Relaxed surfaces of ThCuSi (P63/mmc)

Miller indices refer to the conventional cell with roughly a = 4.1 Å, c = 8.2 Å. A slab's termination, or an adsorbate's site, needn't be the most stable one. Unless it was free, the lattice is the bulk crystal's, which may come from another functional.

A (0001) slab with C added as an adsorbate (CCu6Si6Th6), relaxed in RPBE with the first 9 atoms held:
19
Lattice="0 7.1884 0 -6.2253 3.5942 0 0 0 21.8662" pbc="T T F"
Cu -2.075 1.198 6.665
Cu -4.15 4.792 6.665
Cu 0 4.792 6.665
Si -4.15 2.396 6.863
Si 0 2.396 6.863
Si -2.075 5.99 6.863
Th 0 0 8.642
Th -2.075 3.594 8.642
Th -4.15 7.188 8.642
Cu 0 2.396 10.669
Si -4.133 4.782 10.817
Si 0 4.813 10.817
Si -2.093 8.376 10.817
Cu -4.15 2.396 10.86
Cu -2.075 5.99 10.86
Th 0 0.18 12.827
Th -1.919 3.504 12.827
Th -4.306 7.098 12.827
C 0 2.396 13.508

A (0001) slab with C added as an adsorbate (CCu6Si6Th6), relaxed in RPBE with the first 9 atoms held:
19
Lattice="0 7.1884 0 -6.2253 3.5942 0 0 0 21.8662" pbc="T T F"
Cu -2.075 1.198 6.665
Cu -4.15 4.792 6.665
Cu 0 4.792 6.665
Si -4.15 2.396 6.863
Si 0 2.396 6.863
Si -2.075 5.99 6.863
Th 0 0 8.642
Th -2.075 3.594 8.642
Th -4.15 7.188 8.642
Si -4.15 4.793 10.586
Cu -0.002 2.398 10.839
Cu -2.072 5.992 10.84
Cu -4.149 9.582 10.839
Si -2.074 1.199 10.87
Si -6.225 8.387 10.87
Th -6.043 3.7 12.826
Th -2.257 3.699 12.826
Th -4.15 6.979 12.826
C -4.149 4.793 13.626
